Relaxed structures from a DFT study of TiCl4 adsorbed on hydroxylated monoclinic ZrO2(001), with 7.5 bridging OH per nm²

They can include metastable forms and reference structures, such as a clean host or a free molecule. Learned potentials proposed many of the starting structures, and made any amorphous part.

A slab (Cl4H16O72TiZr32), relaxed in r2SCAN+rVV10 with the first 36 atoms held:
125
Lattice="10.2553 0 0 0 10.4642 0 0 0 33" pbc="T T F"
H 3.344 1.965 5.001
H 8.471 1.965 5.001
H 3.344 7.197 5
H 8.47 7.197 5.002
O 3.894 1.322 5.456
O 9.021 1.323 5.457
O 3.893 6.554 5.456
O 9.021 6.554 5.457
H 0.603 0.282 5.557
H 5.73 0.278 5.562
H 0.602 5.511 5.561
H 5.73 5.51 5.561
O 4.349 3.903 5.783
O 9.478 3.904 5.783
O 4.349 9.136 5.783
O 9.477 9.136 5.783
O 1.222 0.825 6.076
O 6.349 0.824 6.078
O 1.222 6.057 6.077
O 6.349 6.056 6.077
Zr 3.026 5.014 6.702
Zr 8.153 5.014 6.702
Zr 3.026 10.246 6.702
Zr 8.154 10.246 6.702
Zr 5.121 2.435 6.93
Zr 10.249 2.435 6.93
Zr 5.122 7.667 6.93
Zr 10.249 7.667 6.93
O 1.74 3.493 7.247
O 6.868 3.492 7.246
O 1.74 8.725 7.247
O 6.868 8.724 7.247
O 3.649 1.244 8.036
O 8.777 1.244 8.037
O 3.649 6.476 8.036
O 8.777 6.476 8.037
O 4.068 3.923 8.334
O 9.199 3.923 8.33
O 4.075 9.161 8.335
O 9.198 9.157 8.346
O 0.863 6.874 8.838
O 0.855 1.642 8.851
O 5.978 1.661 8.86
O 5.979 6.89 8.862
Zr 2.497 2.796 9.235
Zr 7.63 2.799 9.238
Zr 2.497 8.037 9.234
Zr 7.618 8.046 9.248
Zr 4.769 0.221 9.676
Zr 9.886 0.222 9.687
Zr 4.755 5.448 9.67
Zr 9.889 5.455 9.663
O 1.314 4.283 9.981
O 6.449 4.289 9.975
O 1.324 9.529 9.981
O 6.479 9.572 9.966
O 3.193 1.337 10.633
O 3.189 6.575 10.621
O 8.312 6.572 10.628
O 8.306 1.34 10.657
O 3.651 3.872 10.912
O 8.79 3.876 10.904
O 3.678 9.112 10.907
O 8.795 9.123 10.949
O 0.402 6.155 11.542
O 0.4 0.919 11.577
O 5.516 0.89 11.612
O 5.499 6.096 11.568
Zr 7.23 5.008 11.848
Zr 2.085 4.985 11.866
Zr 2.107 10.221 11.877
Zr 7.222 10.221 11.91
Zr 4.316 2.414 12.31
Zr 9.464 2.419 12.31
Zr 9.491 7.649 12.306
Zr 4.364 7.653 12.279
O 6.15 8.606 12.511
O 0.916 8.747 12.632
O 0.855 3.558 12.679
O 6.001 3.55 12.674
O 2.752 1.296 13.229
O 2.793 6.518 13.203
O 7.906 6.519 13.224
O 7.876 1.298 13.298
O 3.194 3.983 13.489
O 8.33 3.997 13.47
O 3.244 9.22 13.486
O 8.408 9.217 13.604
O 10.171 1.766 14.302
O 5.007 1.861 14.335
O 10.244 6.948 14.256
O 5.096 6.989 14.3
Zr 6.779 2.844 14.539
Zr 1.763 7.962 14.55
Zr 1.702 2.795 14.637
Zr 6.85 7.977 14.554
Zr 8.969 5.444 14.843
Zr 3.77 0.257 14.899
Zr 9.001 0.25 14.918
Zr 3.804 5.436 14.852
O 5.699 9.737 14.858
O 0.488 9.56 15.294
H 6.24 10.425 15.289
O 0.537 4.463 15.422
O 5.661 4.485 15.418
O 7.322 1.207 15.825
O 2.335 1.305 15.769
H 1.17 5.085 15.841
O 2.423 6.479 15.759
O 7.697 6.613 15.801
O 8.127 3.781 15.933
H 6.291 5.081 15.863
H 1.046 10.104 15.882
O 2.993 9.052 15.974
O 3.015 3.855 16.053
O 7.835 9.296 16.285
H 3.504 3.233 16.6
H 8.278 8.62 16.815
H 8.104 3.575 16.878
H 3.08 8.815 16.899
Cl 9.698 0.893 17.445
Cl 4.914 0.548 17.464
Ti 7.298 0.58 17.617
Cl 7.207 2.502 18.768
Cl 7.407 9.501 19.23

A slab (Cl4H16O72TiZr32), relaxed in r2SCAN+rVV10 with the first 36 atoms held:
125
Lattice="10.2553 0 0 0 10.4642 0 0 0 33" pbc="T T F"
H 3.344 1.965 5.001
H 8.471 1.965 5.001
H 3.344 7.197 5
H 8.47 7.197 5.002
O 3.894 1.322 5.456
O 9.021 1.323 5.457
O 3.893 6.554 5.456
O 9.021 6.554 5.457
H 0.603 0.282 5.557
H 5.73 0.278 5.562
H 0.602 5.511 5.561
H 5.73 5.51 5.561
O 4.349 3.903 5.783
O 9.478 3.904 5.783
O 4.349 9.136 5.783
O 9.477 9.136 5.783
O 1.222 0.825 6.076
O 6.349 0.824 6.078
O 1.222 6.057 6.077
O 6.349 6.056 6.077
Zr 3.026 5.014 6.702
Zr 8.153 5.014 6.702
Zr 3.026 10.246 6.702
Zr 8.154 10.246 6.702
Zr 5.121 2.435 6.93
Zr 10.249 2.435 6.93
Zr 5.122 7.667 6.93
Zr 10.249 7.667 6.93
O 1.74 3.493 7.247
O 6.868 3.492 7.246
O 1.74 8.725 7.247
O 6.868 8.724 7.247
O 3.649 1.244 8.036
O 8.777 1.244 8.037
O 3.649 6.476 8.036
O 8.777 6.476 8.037
O 9.198 3.924 8.342
O 4.068 9.153 8.334
O 9.196 9.152 8.335
O 4.065 3.924 8.353
O 0.869 1.631 8.826
O 5.994 1.637 8.832
O 0.867 6.862 8.837
O 5.987 6.869 8.846
Zr 2.488 2.805 9.246
Zr 7.622 2.805 9.242
Zr 2.497 8.03 9.238
Zr 7.625 8.03 9.238
Zr 4.761 0.226 9.663
Zr 9.883 0.226 9.665
Zr 4.762 5.457 9.688
Zr 9.895 5.455 9.679
O 1.316 4.284 10.011
O 6.443 4.287 9.994
O 1.298 9.496 9.998
O 6.436 9.509 9.987
O 3.191 1.341 10.622
O 8.319 1.339 10.623
O 8.322 6.569 10.635
O 3.184 6.575 10.651
O 8.795 3.884 10.931
O 3.653 9.117 10.91
O 8.779 9.111 10.92
O 3.654 3.895 10.964
O 5.542 0.943 11.529
O 0.427 0.959 11.509
O 0.422 6.18 11.561
O 5.535 6.166 11.569
Zr 2.095 5.001 11.912
Zr 7.232 4.992 11.894
Zr 2.093 10.241 11.854
Zr 7.212 10.22 11.869
Zr 4.369 2.416 12.312
Zr 9.487 2.413 12.303
Zr 9.442 7.635 12.313
Zr 4.335 7.654 12.311
O 0.909 3.547 12.682
O 6.024 3.548 12.662
O 0.826 8.84 12.718
O 5.965 8.813 12.687
O 2.781 1.295 13.212
O 7.915 1.288 13.204
O 7.88 6.526 13.235
O 2.744 6.534 13.291
O 8.361 3.982 13.534
O 3.186 9.224 13.474
O 8.312 9.199 13.498
O 3.249 3.982 13.624
O 0.038 1.619 14.215
O 5.133 1.695 14.241
O 5.04 6.996 14.293
O 10.193 6.975 14.287
Zr 1.649 8.073 14.547
Zr 1.716 2.75 14.589
Zr 6.878 2.756 14.575
Zr 6.816 8.033 14.633
Zr 3.837 0.223 14.835
Zr 8.94 0.193 14.849
Zr 3.847 5.492 14.928
Zr 8.886 5.486 14.952
O 0.317 4.136 15.318
O 5.539 4.288 15.321
O 5.65 9.693 15.433
O 0.482 9.633 15.489
O 7.66 1.334 15.777
O 2.599 1.416 15.805
O 7.489 6.574 15.771
O 2.252 6.514 15.853
O 2.976 9.069 15.941
H 1.118 10.184 15.974
H 6.267 10.231 15.959
O 7.905 3.927 16.118
H 6.048 4.678 16.053
O 8.09 9.117 16.072
H 0.585 4.356 16.22
O 2.707 4.128 16.322
H 8.574 8.499 16.628
H 8.389 3.323 16.687
H 3.169 3.469 16.856
H 2.98 8.851 16.884
Cl 10.08 6.005 17.512
Cl 4.63 6.167 17.458
Ti 2.241 5.957 17.637
Cl 2.2 7.873 18.8
Cl 2.257 4.395 19.247

A slab (Cl4H16O72TiZr32), relaxed in r2SCAN+rVV10 with the first 36 atoms held:
125
Lattice="10.2553 0 0 0 10.4642 0 0 0 33" pbc="T T F"
H 3.344 1.965 5.001
H 8.471 1.965 5.001
H 3.344 7.197 5
H 8.47 7.197 5.002
O 3.894 1.322 5.456
O 9.021 1.323 5.457
O 3.893 6.554 5.456
O 9.021 6.554 5.457
H 0.603 0.282 5.557
H 5.73 0.278 5.562
H 0.602 5.511 5.561
H 5.73 5.51 5.561
O 4.349 3.903 5.783
O 9.478 3.904 5.783
O 4.349 9.136 5.783
O 9.477 9.136 5.783
O 1.222 0.825 6.076
O 6.349 0.824 6.078
O 1.222 6.057 6.077
O 6.349 6.056 6.077
Zr 3.026 5.014 6.702
Zr 8.153 5.014 6.702
Zr 3.026 10.246 6.702
Zr 8.154 10.246 6.702
Zr 5.121 2.435 6.93
Zr 10.249 2.435 6.93
Zr 5.122 7.667 6.93
Zr 10.249 7.667 6.93
O 1.74 3.493 7.247
O 6.868 3.492 7.246
O 1.74 8.725 7.247
O 6.868 8.724 7.247
O 3.649 1.244 8.036
O 8.777 1.244 8.037
O 3.649 6.476 8.036
O 8.777 6.476 8.037
O 9.198 3.924 8.342
O 4.068 9.154 8.334
O 9.196 9.153 8.335
O 4.065 3.924 8.353
O 0.869 1.631 8.827
O 5.994 1.638 8.832
O 0.867 6.862 8.837
O 5.988 6.869 8.846
Zr 2.488 2.805 9.246
Zr 7.622 2.805 9.242
Zr 2.497 8.03 9.238
Zr 7.625 8.03 9.238
Zr 4.761 0.226 9.663
Zr 9.883 0.226 9.665
Zr 4.763 5.457 9.688
Zr 9.895 5.455 9.679
O 1.316 4.285 10.011
O 6.443 4.287 9.995
O 1.299 9.496 9.998
O 6.436 9.509 9.987
O 3.191 1.342 10.622
O 8.319 1.339 10.623
O 8.322 6.569 10.635
O 3.184 6.575 10.651
O 8.795 3.884 10.931
O 3.653 9.118 10.91
O 8.78 9.112 10.921
O 3.654 3.895 10.965
O 5.542 0.943 11.529
O 0.427 0.959 11.51
O 0.422 6.181 11.561
O 5.535 6.167 11.569
Zr 2.095 5.001 11.912
Zr 7.232 4.992 11.894
Zr 2.093 10.242 11.854
Zr 7.212 10.22 11.869
Zr 4.369 2.416 12.312
Zr 9.487 2.413 12.303
Zr 9.443 7.635 12.313
Zr 4.336 7.654 12.311
O 0.909 3.547 12.682
O 6.024 3.549 12.662
O 0.826 8.841 12.719
O 5.965 8.813 12.687
O 2.781 1.295 13.212
O 7.915 1.289 13.204
O 7.88 6.527 13.235
O 2.744 6.534 13.291
O 8.361 3.983 13.534
O 3.187 9.224 13.475
O 8.312 9.2 13.498
O 3.249 3.982 13.624
O 0.038 1.62 14.216
O 5.133 1.696 14.241
O 5.04 6.997 14.293
O 10.193 6.976 14.287
Zr 1.65 8.074 14.547
Zr 1.716 2.751 14.589
Zr 6.878 2.757 14.575
Zr 6.817 8.033 14.632
Zr 3.837 0.224 14.835
Zr 8.939 0.194 14.849
Zr 3.847 5.493 14.928
Zr 8.886 5.487 14.952
O 0.318 4.137 15.318
O 5.539 4.288 15.322
O 5.65 9.693 15.432
O 0.481 9.633 15.49
O 7.66 1.334 15.777
O 2.6 1.418 15.805
O 7.489 6.574 15.771
O 2.254 6.515 15.854
O 2.975 9.072 15.943
H 1.116 10.183 15.977
H 6.267 10.23 15.961
O 7.905 3.927 16.118
H 6.048 4.678 16.055
O 8.089 9.118 16.073
H 0.584 4.357 16.221
O 2.708 4.129 16.322
H 8.575 8.499 16.627
H 8.389 3.322 16.687
H 3.171 3.469 16.855
H 2.982 8.854 16.886
Cl 10.081 6.008 17.511
Cl 4.631 6.167 17.459
Ti 2.242 5.957 17.637
Cl 2.201 7.872 18.802
Cl 2.255 4.394 19.246

A slab (Cl4H16O72TiZr32), relaxed in r2SCAN+rVV10 with the first 36 atoms held:
125
Lattice="10.2553 0 0 0 10.4642 0 0 0 33" pbc="T T F"
H 3.344 1.965 5.001
H 8.471 1.965 5.001
H 3.344 7.197 5
H 8.47 7.197 5.002
O 3.894 1.322 5.456
O 9.021 1.323 5.457
O 3.893 6.554 5.456
O 9.021 6.554 5.457
H 0.603 0.282 5.557
H 5.73 0.278 5.562
H 0.602 5.511 5.561
H 5.73 5.51 5.561
O 4.349 3.903 5.783
O 9.478 3.904 5.783
O 4.349 9.136 5.783
O 9.477 9.136 5.783
O 1.222 0.825 6.076
O 6.349 0.824 6.078
O 1.222 6.057 6.077
O 6.349 6.056 6.077
Zr 3.026 5.014 6.702
Zr 8.153 5.014 6.702
Zr 3.026 10.246 6.702
Zr 8.154 10.246 6.702
Zr 5.121 2.435 6.93
Zr 10.249 2.435 6.93
Zr 5.122 7.667 6.93
Zr 10.249 7.667 6.93
O 1.74 3.493 7.247
O 6.868 3.492 7.246
O 1.74 8.725 7.247
O 6.868 8.724 7.247
O 3.649 1.244 8.036
O 8.777 1.244 8.037
O 3.649 6.476 8.036
O 8.777 6.476 8.037
O 4.067 3.922 8.336
O 9.194 3.923 8.332
O 4.074 9.156 8.339
O 9.191 9.154 8.351
O 0.863 1.632 8.836
O 5.996 1.631 8.839
O 0.868 6.865 8.825
O 5.994 6.862 8.838
Zr 2.494 2.798 9.236
Zr 7.624 2.801 9.237
Zr 2.494 8.034 9.236
Zr 7.617 8.034 9.249
Zr 4.776 0.22 9.679
Zr 9.889 0.226 9.681
Zr 4.748 5.456 9.67
Zr 9.885 5.463 9.669
O 1.3 4.273 9.992
O 6.413 4.256 10.007
O 1.31 9.512 9.992
O 6.454 9.515 10.012
O 3.202 1.335 10.625
O 3.188 6.574 10.618
O 8.306 6.572 10.636
O 8.307 1.341 10.657
O 3.643 3.879 10.918
O 8.772 3.89 10.899
O 3.668 9.117 10.919
O 8.794 9.125 10.966
O 0.416 0.952 11.539
O 0.416 6.196 11.521
O 5.531 6.169 11.539
O 5.551 0.929 11.575
Zr 2.082 5.002 11.867
Zr 7.209 5.003 11.856
Zr 2.092 10.219 11.878
Zr 7.246 10.214 11.922
Zr 4.311 2.397 12.299
Zr 9.452 2.417 12.296
Zr 4.366 7.669 12.3
Zr 9.484 7.652 12.338
O 0.804 3.63 12.7
O 5.941 3.597 12.737
O 6.073 8.741 12.669
O 0.882 8.786 12.679
O 2.73 1.31 13.207
O 2.81 6.525 13.203
O 7.887 6.522 13.236
O 7.857 1.297 13.323
O 3.177 3.979 13.495
O 8.292 3.976 13.453
O 3.221 9.223 13.499
O 8.383 9.214 13.651
O 10.185 1.751 14.199
O 0.014 6.88 14.236
O 5.044 1.719 14.273
O 5.129 6.936 14.276
Zr 1.665 2.837 14.616
Zr 6.771 2.803 14.551
Zr 6.873 7.898 14.628
Zr 1.76 7.955 14.571
H 6.053 10.457 14.603
Zr 8.989 5.376 14.837
Zr 3.652 0.277 14.929
Zr 3.831 5.419 14.86
Zr 9.054 0.298 15.003
O 5.691 9.739 15.149
O 0.464 9.49 15.363
O 0.52 4.442 15.506
O 5.674 4.425 15.458
O 2.26 1.335 15.718
O 2.482 6.494 15.762
O 7.77 6.533 15.813
O 7.271 1.111 15.888
O 8.14 3.679 15.951
O 3.007 3.853 16.046
H 1.158 5.022 15.968
O 2.914 9.096 16.044
H 6.267 4.914 16.052
H 0.935 9.917 16.101
O 8.004 9.17 16.258
H 8.631 3.115 16.573
H 3.448 3.243 16.645
H 3.462 8.584 16.657
H 8.428 8.515 16.829
Ti 6.538 10.308 17.044
Cl 9.896 1.263 17.194
Cl 4.592 1.034 17.425
Cl 5.552 8.133 17.445
Cl 7.352 0.071 19.064
